Relaxed structures: amorphous As10Se60Te30

A learned potential made each cell by melting and quenching, and DFT then relaxed it at 0 K.

A cell of the glass, with its volume free (As10Se60Te30), relaxed in r2SCAN+rVV10:
100
Lattice="14.6914 0 0 0 14.6914 0 0 0 14.6914" pbc="T T T"
Se 14.267 7.61 0.061
Te 11.97 13.61 0.475
Te 11.992 3.148 0.59
Te 8.889 11.014 0.899
Se 10.58 1.097 0.973
Se 6.27 7.972 1.003
Se 4.227 10.643 1.017
Te 11.261 9.582 1.254
Te 2.331 12.24 1.491
Se 6.961 2.073 1.843
As 5.05 4.759 1.815
Se 9.689 13.082 2.074
Se 3.656 14.312 2.114
Se 4.425 7.049 2.173
Se 8.101 7.44 2.422
Se 0.033 9.89 2.38
Se 13.589 13.559 2.486
Se 1.837 2.83 2.652
Se 8.676 3.528 2.677
Se 12.464 6.615 2.705
Se 12.838 2.975 3.039
Se 14.132 4.919 3.003
Se 3.26 4.475 3.476
As 13.143 11.396 3.517
Te 5.154 10.501 3.567
Se 5.594 1.622 3.714
Se 8.294 9.133 4.14
Te 5.974 13.692 4.084
Te 7.43 5.185 4.194
Te 1.619 8.948 4.29
Se 2.809 11.251 4.403
Te 2.267 0.982 4.519
Se 11.315 6.635 4.751
Se 10.687 12.333 5.104
Se 14.37 12.177 5.425
Te 7.812 2.629 5.743
Se 9.532 14.292 5.695
Se 12.144 8.562 5.872
Te 13.881 3.195 6.306
Te 7.29 8.107 6.255
Se 7.353 13.592 6.277
Se 5.271 9.931 6.397
Se 1.614 2.585 6.478
Se 3.436 8.437 6.605
Se 3.524 13.881 6.641
Te 14.446 7.834 6.814
Te 10.014 3.931 6.857
Se 4.69 5.177 7.096
Te 12.289 11.781 7.07
Se 9.284 6.315 7.446
Se 6.203 1.861 7.644
Se 12.809 1.253 7.699
Te 2.283 5.541 7.965
Se 2.358 10.83 7.976
Te 1.774 13.404 8.352
Se 5.777 3.899 8.731
Se 13.677 6.135 8.68
Te 9.563 11.572 8.815
Te 10.323 8.858 8.853
Se 5.55 7.579 9.599
Te 14.227 1.134 9.743
Te 3.45 0.756 9.781
Te 11.425 3.941 9.793
As 1.236 9.69 9.785
Se 5.735 9.89 9.836
Se 13.963 11.185 10.031
Se 9.399 2.332 10.057
Se 6.765 13.172 10.148
Te 11.239 13.422 10.272
Te 3.212 6.728 10.369
Se 12.862 7.334 10.577
As 8.749 5.686 10.836
Se 8.874 8.138 10.899
Se 13.011 2.88 11.407
Se 2.693 10.767 11.373
Se 2.211 1.777 11.783
Te 5.256 14.381 11.862
Se 6.615 5.658 12.036
As 13.284 10.004 12.021
As 7.69 11.897 12.037
Se 5.953 10.185 12.186
Se 10.974 10.663 12.187
As 9.857 1.929 12.368
Se 10.004 14.119 12.379
Se 1.171 4.867 12.545
As 0.267 13.453 12.588
Se 9.863 5.076 12.948
Te 13.589 6.043 12.97
Se 7.6 2.132 13.246
Se 3.691 7.614 13.315
Te 1.735 9.423 13.318
Te 10.459 8.464 13.452
Se 2.619 13.22 13.554
Se 13.927 0.463 13.834
Se 14.187 11.514 13.818
Se 6.786 13.207 13.807
As 7.68 4.495 13.862
Te 3.181 1.017 14.171
Se 4.08 4.207 14.302
As 2.34 5.931 14.417

A cell of the glass, with its volume free (As10Se60Te30), relaxed in r2SCAN+rVV10:
100
Lattice="14.8322 0 0 0 14.8322 0 0 0 14.8322" pbc="T T T"
Se 1.847 3.255 0.251
Se 6.466 5.062 0.4
Te 5.958 8.645 0.414
Se 9.576 6.608 0.515
Se 8.712 2.108 0.882
Se 13.267 6.071 1.104
Se 10.564 10.656 1.313
Se 4.034 11.868 1.361
As 13.687 13.243 1.493
Se 3.751 8.116 1.612
Se 6.092 0.061 1.783
Te 10.995 2.951 1.92
Te 0.852 5.797 1.909
As 8.524 14.719 1.886
Se 14.353 0.697 2.107
Se 6.124 3.598 2.226
Se 2.562 2.381 2.354
Se 6.939 9.051 2.611
Se 0.667 12.181 2.707
Se 13.682 9.117 2.941
As 5.687 12.798 2.884
Se 3.979 4.11 3.058
Te 9.914 5.873 3.064
Te 13.77 3.991 3.352
Te 11.443 0.393 3.472
Se 9.656 8.368 3.892
Se 8.981 0.575 4.144
Te 9.289 11.551 4.234
Se 3.829 13.711 4.164
As 14.386 10.885 4.394
Te 0.378 0.124 4.548
Te 6.103 6.485 4.645
Se 13.251 7.625 4.705
Se 2.008 9.966 4.715
Te 11.774 12.537 4.838
Se 14.671 2.575 5.33
Se 5.228 8.779 5.52
Se 11.221 8.357 5.656
Te 11.913 3.628 6.03
Se 9.718 5.206 6.034
Te 3.561 11.942 6.001
Se 1.816 6.812 6.194
Se 8.177 3.433 6.254
Se 4.955 5.035 6.411
As 7.144 14.053 6.508
Te 8.086 11.608 6.691
Se 2.861 2.331 6.947
As 1.216 9.078 6.871
Se 10.534 0.057 7.547
Se 14.814 11.92 7.528
Te 1.813 0.083 7.577
As 4.581 7.919 7.673
As 6.906 4.717 7.836
Se 5.131 13.789 7.842
Se 11.458 2.164 8.089
Se 1.103 5.693 8.166
Se 3.084 9.813 8.256
Se 8.335 0.153 8.415
Se 13.768 6.439 8.65
Te 12.623 11.844 8.566
Se 6.548 8.742 8.836
Se 3.704 3.295 8.922
Se 14.611 0.612 9.136
Se 5.99 2.835 9.119
Se 12.095 9.339 9.057
As 14.304 8.605 9.637
Te 5.639 12.581 10.133
Se 9.164 4.056 10.293
Se 2.992 7.455 10.54
Te 0.727 13.53 10.668
Te 0.679 3.02 10.811
Te 6.459 7.101 10.831
Se 12.731 3.589 10.858
Te 9.155 6.53 10.905
Se 9.493 12.243 10.967
Se 13.352 12.514 11.142
Se 12.344 1.319 11.226
Se 2.923 1.664 11.597
Se 3.289 5.452 11.748
Te 9.041 14.687 11.767
Te 6.203 14.511 11.911
Se 14.073 8.41 12.052
Te 3.843 9.342 12.072
Se 12.209 6.983 12.177
Se 1.595 10.588 12.196
Se 1.052 4.999 12.514
Te 8.871 3.013 12.669
Se 14.117 1.028 12.904
Se 9.042 9.177 13.007
Te 6.204 3.721 13.09
As 8.989 11.632 13.22
Te 12.87 4.639 13.629
Te 2.104 0.95 13.871
Se 14.758 12.999 14.191
Se 11.148 11.923 14.27
Te 11.052 8.545 14.514
Se 5.429 11.206 14.488
Se 12.682 2.149 14.728
Te 1.967 7.624 14.686
Te 0.849 10.423 14.71

A cell of the glass, with its volume free (As10Se60Te30), relaxed in r2SCAN+rVV10:
100
Lattice="14.6122 0 0 0 14.6122 0 0 0 14.6122" pbc="T T T"
Se 1.143 4.7 0.037
As 7.573 4.63 0.108
Te 11.816 3.146 0.216
Se 8.057 2.291 0.359
Se 9.735 5.78 0.422
Se 6.42 13.322 0.412
Te 2.472 2.643 0.691
Se 4.114 9.512 0.841
Te 5.755 7.555 0.966
Se 0.832 8.588 1.518
Se 2.831 13.796 1.717
Se 10.095 14.417 1.688
Te 13.614 4.6 1.829
Te 12.953 7.977 1.783
Se 4.996 0.019 1.854
As 4.889 3.827 1.891
Te 8.221 12.813 2.182
Se 4.121 6.084 2.279
Se 11.823 10.215 2.415
Se 14.097 13.446 2.43
Te 8.727 2.477 2.841
Te 10.162 6.523 2.848
Se 13.94 1.106 2.967
Se 7.16 4.438 3.333
As 2.761 11.927 3.324
Se 11.631 4.721 3.8
Se 8.519 9.562 3.768
Te 1.102 6.091 3.886
Se 2.129 2.645 3.973
Se 5.049 9.607 4.149
As 11.776 1.249 4.187
Se 4.491 3.128 4.153
Se 0.545 12.418 4.257
Se 1.528 8.542 4.583
As 6.823 8.063 4.693
Se 12.238 10.308 4.712
Te 7.33 0.71 4.927
Se 4.182 12.937 5.017
Se 11.757 13.694 5.236
Te 8.373 11.457 5.474
Se 11.019 8.438 5.586
Se 14.607 5.286 5.941
As 5.64 11.139 5.869
Se 1.838 1.331 5.959
Se 3.888 6.285 6.012
Se 12.518 2.294 6.289
Se 8.674 2.399 6.253
Se 2.557 8.128 6.674
Te 7.121 4.533 6.999
Se 7.275 8.781 6.976
Se 0.834 10.851 7.216
Se 12.587 7.941 7.293
As 12.121 0.191 7.357
Te 3.654 2.334 7.449
Te 5.703 14.416 7.398
Te 2.134 4.907 7.665
Te 9.6 5.69 7.834
As 2.713 12.223 7.847
Se 11.932 11.511 8.011
Se 5.906 7.155 8.162
Se 14.375 14.278 8.18
Se 4.276 10.547 8.554
Se 11.654 9.375 8.945
As 14.113 11.984 8.932
Te 14.479 3.478 8.973
Se 8.944 13.39 8.986
Te 7.562 1.058 9.126
Se 6.119 3.635 9.102
Te 10.243 3.542 9.451
Se -0.001 7.001 9.72
Se 7.075 7.289 10.241
Te 10.838 14.466 10.392
Te 2.876 11.581 10.459
Se 0.818 8.975 10.682
Te 2.906 5.552 10.767
As 4.945 13.508 10.885
Se 6.81 11.881 11.086
Te 1.166 3.344 11.379
Se 13.346 5.876 11.436
Se 6.68 0.853 11.48
Se 5.339 8.3 11.52
Te 10.022 7.798 11.631
Se 9.977 10.347 11.619
Te 13.511 1.253 11.777
Se 10.059 4.414 11.831
Se 13.044 11.795 12.223
Te 1.513 14.463 12.17
Se 7.681 4.576 12.299
Se 6.268 10.226 12.601
Se 4.529 4.946 12.73
Se 9.957 14.525 12.749
Se 12.345 7.486 12.77
Te 4.313 2.418 13.082
Se 4.008 13.661 13.074
Se 3.141 9.573 13.319
Se 0.437 12.261 13.281
Te 0.802 8.415 13.437
Te 9.49 10.911 14.116
Te 11.504 12.911 14.17
Se 13.404 1.166 14.343

A cell of the glass, with its volume free (As10Se60Te30), relaxed in r2SCAN+rVV10:
100
Lattice="14.7849 0 0 0 14.7849 0 0 0 14.7849" pbc="T T T"
As 7.326 13.756 0.062
Te 8.564 5.623 0.289
Se 11.896 5.974 0.305
Se 9.679 13.7 0.661
Se 10.735 2.983 1.035
Se 2.072 9.576 1.058
Te 7.405 9.782 1.248
Se 6.535 4.507 1.329
Te 12.797 8.19 1.272
Se 10.185 9.451 1.26
Te 4.377 10.816 1.301
Se 0.97 6.097 1.409
Te 14.688 12.534 1.785
As 5.291 6.412 2.126
Se 4.767 1.428 2.169
Te 2.968 3.229 2.212
As 11.786 4.707 2.373
Se 2.006 13.879 2.445
Te 11.784 0.993 2.454
As 9.173 12.733 2.837
Se 14.236 1.467 3.085
Te 1.39 8.238 3.078
Se 9.663 5.378 3.385
Se 11.46 12.534 3.649
Se 4.058 5.013 3.695
Se 12.533 7.641 3.78
As 10.101 7.735 3.829
Te 6.811 9.475 3.977
Se 8.235 14.663 3.987
Se 6.646 6.946 4.201
Se 0.558 10.917 4.33
As 6.229 13.383 4.339
Te 2.438 12.611 4.625
Te 4.558 0.605 4.654
Se 10.952 1.74 4.701
Se 0.718 5.061 4.94
Se 13.36 4.224 5.323
As 13.632 1.809 5.405
Se 4.629 9.977 5.93
Se 10.626 12.031 5.852
Te 1.559 1.742 5.981
Se 9.873 7.936 6.221
As 0.876 14.041 6.322
As 6.279 3.912 6.803
Te 10.006 3.816 6.928
Se 11.63 6.597 7.012
Te 4.343 7.801 6.989
Se 1.716 7.976 6.997
Te 6.268 12.901 6.964
Se 0.864 5.849 7.239
Se 11.737 13.459 7.219
Se 4.028 4.37 7.264
Se 13.087 9.884 7.345
Se 8.895 1.603 7.606
Se 13.583 11.929 8.102
Te 4.445 14.709 8.062
Se 7.409 5.638 8.245
Se 2.244 13.31 8.168
Se 6.719 2.136 8.409
Se 12.722 2.094 8.402
Se 8.993 11.604 8.797
Te 7.716 9.427 8.852
Se 14.531 0.854 9.031
Te 11.588 8.782 9.301
Te 10.531 4.962 9.502
Te 3.306 2.952 9.563
Se 12.95 4.173 9.661
Se 5.758 6.237 9.769
Te 0.311 7.247 10.116
Se 5.814 10.05 10.41
Te 10.979 11.187 10.461
Se 2.786 7.204 10.798
Se 0.586 10.561 11.041
Se 13.623 14.382 11.003
Se 11.377 14.765 10.986
Se 9.433 3.118 11.112
Se 7.942 14.244 11.124
Te 5.084 4.193 11.335
Se 1.655 12.621 11.576
Se 6.578 1.18 11.943
Se 11.12 2.048 12.242
Te 0.731 3.174 12.174
Te 3.077 1.731 12.309
Se 14.178 6.409 12.338
Se 3.85 12.289 12.3
Se 7.697 5.8 12.636
Se 7.147 12.652 12.682
Te 6.728 9.534 12.766
Se 12.919 8.397 12.901
Se 5.802 7.185 13.082
Te 2.639 8.202 13.154
As 14.548 10.175 13.296
Te 10.251 10.157 13.517
Te 12.465 11.851 13.739
Se 7.499 1.284 14.096
Se 0.181 13.95 14.377
Se 13.403 0.948 14.462
Se 14.711 2.924 14.572
Te 2.94 5.809 14.652
Se 3.618 12.784 14.651

A cell of the glass, with its volume free (As10Se60Te30), relaxed in r2SCAN+rVV10:
100
Lattice="14.795 0 0 0 14.795 0 0 0 14.795" pbc="T T T"
Te 7.231 4.274 0.047
Te 6.754 9.73 0.293
Se 2.072 10.897 0.412
Se 8.835 0.619 0.627
Se 12.896 8.738 1.049
Te 13.404 3.072 1.242
Se 11.632 13.286 1.313
Se 3.275 2.618 1.425
Se 1.925 4.974 1.636
Se 1.085 7.402 1.621
Se 1.286 13.684 1.707
Se 4.416 6.289 1.951
Se 7.967 12.194 1.951
Te 9.705 6.089 2.136
Se 10.988 3.094 2.268
Se 3.462 13.877 2.539
Te 6.084 4.631 2.77
Se 8.023 7.975 2.785
Te 10.272 11.665 2.814
Se 8.586 0.786 2.943
Te 4.144 11.398 2.893
Se 12.645 14.706 2.92
Te 11.935 8.093 3.326
Se 7.044 13.806 3.412
Se 1.229 2.203 3.748
Te 14.478 13.047 3.654
Te 1.772 10.461 3.995
As 1.656 4.668 4.07
Se 14.284 5.546 4.293
Se 9.004 5.062 4.441
Te 4.012 7.384 4.501
Se 9.009 9.217 4.553
Se 13.282 9.966 4.684
Te 11.124 3.685 4.836
Se 14.183 1.978 5.289
Se 5.378 5.453 5.378
Te 3.704 2.328 5.642
Se 7.194 8.976 6.089
Se 4.848 13.426 6.212
As 6.573 0.394 6.446
Te 2.663 14.674 6.436
Se 1.604 10.913 6.547
Se 10.737 13.058 6.845
Te 13.115 8.668 6.878
Te 14.135 5.558 6.984
Se 4.152 8.529 7.058
Te 1.134 8.432 7.163
Se 0 2.96 7.31
Se 10.371 10.844 7.29
Se 5.437 2.176 7.561
Te 13.258 13.363 7.619
Se 10.67 5.192 7.663
Te 8.104 5.557 7.938
Se 3.008 5.087 8.037
Se 8.195 8.122 8.029
As 4.879 6.576 8.223
Se 7.829 14.22 8.253
Se 12.599 0.655 9.018
Se 13.304 11.55 9.323
Se 2.482 13.409 9.504
Se 10.985 3.761 9.567
As 10.836 10.85 9.718
Se 14.538 4.974 9.822
Se 5.325 11.859 9.874
As 6.036 14.172 9.893
Se 11.206 8.622 10.064
Se 10.714 14.713 10.25
As 2.048 5.196 10.271
Se 7.336 10.766 10.425
Se 7.507 2.617 10.524
Se 4.61 7.487 10.515
Te 2.251 1.122 10.638
As 8.98 4.48 10.844
Se 2.297 7.576 10.772
Te 5.716 4.465 10.958
Se 7.659 14.106 11.705
Te 14.739 9.97 11.814
As 2.686 12.711 11.808
Te 8.641 8.097 11.949
Se 13.609 2.189 12.185
Te 12.429 4.569 12.229
Se 11.564 13.711 12.17
Se 0.444 13.582 12.406
Se 3.811 14.779 12.364
As 7.845 11.868 12.512
Se 1.996 3.275 12.568
Se 14.381 7.753 12.941
Se 10.13 3.808 13.036
Te 4.564 3.944 13.451
Se 6.558 7.723 13.53
Te 10.552 7.197 13.7
Se 5.761 11.674 13.699
Te 12.193 0.868 13.812
Se 2.93 9.298 13.764
Te 14.517 11.698 13.961
As 1.72 7.226 14.104
Te 6.701 1.601 14.458
Se 11.113 9.592 14.554
Te 1.445 1.822 14.673
Se 13.359 5.195 14.678

A cell of the glass, with its volume free (As10Se60Te30), relaxed in r2SCAN+rVV10:
100
Lattice="14.6753 0 0 0 14.6753 0 0 0 14.6753" pbc="T T T"
Se 13.344 0.233 0.042
As 13.829 2.655 0.135
Se 9.793 6.245 0.148
Te 9.28 1.873 0.196
Se 1.09 9.704 0.317
Se 10.632 10.127 0.295
Se 2.355 13.241 0.319
Se 14.18 5.662 0.377
Se 7.536 0.036 0.661
Te 2.713 1.831 0.945
Se 3.836 4.199 0.923
Te 6.297 3.461 1.212
Se 13.972 11.083 1.152
Se 4.481 12.52 1.178
Te 7.062 7.944 1.335
Te 4.415 7.401 2.05
Se 0.654 2.504 2.267
Se 11.333 13.094 2.256
As 13.068 0.128 2.422
Te 10.175 5.276 2.439
Te 0.958 12.579 2.371
Te 7.478 11.8 2.486
Se 11.583 2.129 2.649
Se 13.049 8.152 2.631
As 13.538 5.795 2.691
Te 4.389 0.675 3.016
Se 1.274 5.925 3.251
Se 2.644 9.492 3.273
Te 10.616 7.997 3.529
Se 7.488 9.509 3.652
Se 6.52 3.415 3.788
As 7.082 5.721 4.078
Se 4.782 6.594 4.421
Se 10.738 13.17 4.545
Se 6.795 13.284 4.495
Te 8.842 0.217 4.572
Te 2.285 0.595 4.807
Te 1.38 7.703 5.027
Se 11.625 2.091 5.11
Se 3.928 10.095 5.169
Se 2.134 3.112 5.279
Se 14.194 12.233 5.291
Se 11.428 4.488 5.476
Se 3.283 12.349 5.598
Se 12.837 10.266 5.655
Se 10.94 7.62 5.948
Se 7.53 5.313 6.367
As 1.312 11.66 6.835
Te 0.076 5.789 6.942
Te 7.897 7.795 6.934
Se 14.491 0.557 7.054
Te 7.468 1.575 7.156
Se 8.414 10.987 7.159
Se 6.15 11.52 7.345
As 2.772 2.631 7.533
Se 5.319 7.824 7.525
As 10.201 4.06 7.577
Se 11.65 2.282 8.147
Te 12.617 10.62 8.169
Se 2.958 4.876 8.307
Se 11.217 12.827 8.253
Se 1.074 13.57 8.325
Se 0.51 2.305 8.44
Se 0.028 7.843 8.434
Se 5.357 4.611 9.044
Se 11.289 5.81 8.967
Se 5.897 2.378 9.114
Te 5.249 9.835 9.074
Te 9.524 0.93 9.259
As 9.407 11.645 9.347
Te 3.902 13.378 9.48
Se 8.005 13.447 10.029
Se 13.77 7.091 10.431
Se 13.363 0.195 10.829
As 13.342 12.441 10.789
Te 9.68 5.764 10.937
Se 0.675 9.88 11.221
Se 5.443 12.261 11.16
Te 2.726 0.606 11.283
Se 11.167 0.481 11.508
Te 0.183 4.703 11.529
Se 8.801 8.139 11.539
Se 2.439 5.898 11.556
Te 6.272 7.906 11.787
Se 0.638 12.068 12.091
Se 3.728 10.944 12.293
Se 11.443 12.339 12.293
Se 8.377 2.354 12.446
Te 5.975 3.113 12.701
Te 11.923 9.813 12.791
Se 11.793 3.275 12.916
Te 4.768 0.613 13.094
Se 0.946 2.635 13.174
As 0.186 8.436 13.169
Te 12.039 5.705 13.392
Te 8.273 13.115 13.401
Se 2.332 7.215 13.5
Se 6.103 6.427 13.843
Se 8.441 10.703 14.219
Te 4.941 10.36 14.395
